Relaxed surfaces of NLi3 (P63/m)

Miller indices refer to the conventional cell with roughly a = 5.2 Å, c = 3.1 Å. A slab's termination, or an adsorbate's site, needn't be the most stable one. Unless it was free, the lattice is the bulk crystal's, which may come from another functional.

A (10-11) slab (24 Li and 8 N atoms), relaxed in r2SCAN:
32
Lattice="5.3479 0 0 2.6739 5.7026 0 0 0 24.3714" pbc="T T F"
Li 3.887 0.947 7.139
Li 5.2 3.635 7.211
Li 0.914 0.317 7.508
N 5.338 5.469 8.021
N 5.31 1.954 8.312
Li 1.978 1.727 8.645
Li 6.024 3.974 9.128
Li 3.982 0.768 9.284
Li 4.038 2.995 9.613
Li 4.664 5.537 9.927
Li 5.999 2.084 10.378
N 2.658 1.763 10.607
N 5.352 3.96 11.06
Li 1.988 3.601 11.331
Li 3.264 0.159 11.728
Li 3.967 2.761 11.877
Li 4.055 4.883 12.495
Li 2.084 1.782 12.643
Li 6.034 4.042 13.041
N 2.67 3.683 13.311
N 2.69 0.178 13.765
Li 7.371 5.559 13.994
Li 3.357 2.107 14.444
Li 3.984 4.649 14.758
Li 1.366 1.174 15.088
Li 1.998 3.67 15.243
Li 3.37 0.214 15.726
N 2.711 5.689 16.06
N 2.684 2.175 16.35
Li 4.433 1.625 16.863
Li 1.461 0.995 17.232
Li 2.822 4.009 17.16
